Relaxed structures: P4/mmm MnIr(112) on Im-3m Mo(110)

2 cells of MnIr(112) on 6 of Mo(110), with [11-1] along [1-1-1]; the film is strained by +3.4% and −0.1% in the plane and −1.8% along its normal. The learned potential PET-MAD placed the film on the substrate, for up to three pairs of terminations. DFT then relaxed up to 6 Å on each side of the interface, with the rest of the substrate held and the rest of the film rigid, and the same atoms of each slab alone.

The interface (18 Ir, 18 Mn and 36 Mo atoms), relaxed in r2SCAN+rVV10:
72
Lattice="-5.4539 0 0 0 -7.713 0 0 0 38.4" pbc="T T F"
Mo -4.546 -6.425 7.505
Mo -1.819 -6.425 7.505
Mo -2.728 -3.854 7.505
Mo -0.001 -3.854 7.505
Mo -3.637 -1.283 7.505
Mo -0.91 -1.283 7.505
Mo -3.636 -5.142 9.626
Mo -0.909 -5.142 9.626
Mo -4.545 -2.571 9.626
Mo -1.818 -2.571 9.626
Mo -2.727 0 9.626
Mo 0 0 9.626
Mo -4.545 -6.428 11.852
Mo -1.818 -6.428 11.852
Mo -2.727 -3.857 11.852
Mo 0 -3.857 11.852
Mo -3.636 -1.286 11.852
Mo -0.909 -1.286 11.852
Mo -2.734 -7.702 14.063
Mo -0.011 -7.707 14.069
Mo -3.642 -5.133 14.082
Mo -0.912 -5.131 14.081
Mo -4.532 -2.581 14.083
Mo -1.81 -2.587 14.072
Mo -3.636 -1.31 16.236
Mo -0.921 -1.287 16.243
Mo -4.57 -6.399 16.281
Mo -1.844 -6.395 16.291
Mo -5.44 -3.867 16.358
Mo -2.694 -3.874 16.375
Mo -0.072 -0.041 18.342
Mo -2.845 -0.002 18.359
Mo -4.439 -2.503 18.487
Mo -1.675 -2.486 18.537
Mo -3.657 -5.171 18.632
Mo -0.878 -5.196 18.683
Ir -2.366 -3.711 20.544
Ir -1.88 -7.393 20.555
Mn -4.654 -7.303 20.625
Mn -5.052 -3.662 20.622
Mn -3.418 -1.624 21.731
Ir -0.685 -1.642 21.709
Ir -0.722 -5.49 21.836
Mn -3.427 -5.558 21.875
Ir -4.657 -3.569 23.143
Mn -1.933 -3.551 23.145
Mn -1.979 -7.454 23.188
Ir -4.704 -7.448 23.177
Mn -0.503 -5.498 24.442
Mn -0.519 -1.665 24.407
Ir -3.238 -5.505 24.467
Ir -3.245 -1.657 24.454
Mn -4.503 -7.437 25.779
Ir -1.776 -7.437 25.779
Mn -4.503 -3.581 25.779
Ir -1.776 -3.581 25.779
Mn -3.045 -5.509 27.071
Ir -0.318 -5.509 27.071
Mn -3.045 -1.653 27.071
Ir -0.318 -1.653 27.071
Ir -4.313 -7.437 28.363
Mn -1.586 -7.437 28.363
Ir -4.313 -3.581 28.363
Mn -1.586 -3.581 28.363
Ir -2.854 -5.509 29.654
Mn -0.128 -5.509 29.654
Ir -2.854 -1.653 29.654
Mn -0.128 -1.653 29.654
Mn -4.123 -7.437 30.946
Ir -1.396 -7.437 30.946
Mn -4.123 -3.581 30.946
Ir -1.396 -3.581 30.946

The strained slab of P4/mmm MnIr(112) alone (18 Ir and 18 Mn atoms), relaxed in r2SCAN+rVV10:
36
Lattice="-5.4539 0 0 0 -7.713 0 0 0 24" pbc="T T F"
Mn -5.006 -7.457 6.76
Mn -5.006 -3.601 6.76
Ir -2.268 -7.457 6.923
Ir -2.268 -3.601 6.923
Ir -0.849 -5.529 8.028
Ir -0.849 -1.672 8.028
Mn -3.576 -5.529 8.062
Mn -3.576 -1.672 8.062
Ir -4.82 -7.457 9.388
Mn -2.094 -7.457 9.398
Ir -4.82 -3.601 9.388
Mn -2.094 -3.601 9.398
Ir -3.373 -5.529 10.7
Mn -0.635 -5.529 10.663
Ir -3.373 -1.672 10.7
Mn -0.635 -1.672 10.663
Mn -4.636 -7.457 12
Ir -1.909 -7.457 12
Mn -4.636 -3.601 12
Ir -1.909 -3.601 12
Mn -3.177 -5.529 13.292
Ir -0.45 -5.529 13.292
Mn -3.177 -1.672 13.292
Ir -0.45 -1.672 13.292
Ir -4.446 -7.457 14.583
Mn -1.719 -7.457 14.583
Ir -4.446 -3.601 14.583
Mn -1.719 -3.601 14.583
Ir -2.987 -5.529 15.875
Mn -0.26 -5.529 15.875
Ir -2.987 -1.672 15.875
Mn -0.26 -1.672 15.875
Mn -4.255 -7.457 17.167
Ir -1.529 -7.457 17.167
Mn -4.255 -3.601 17.167
Ir -1.529 -3.601 17.167
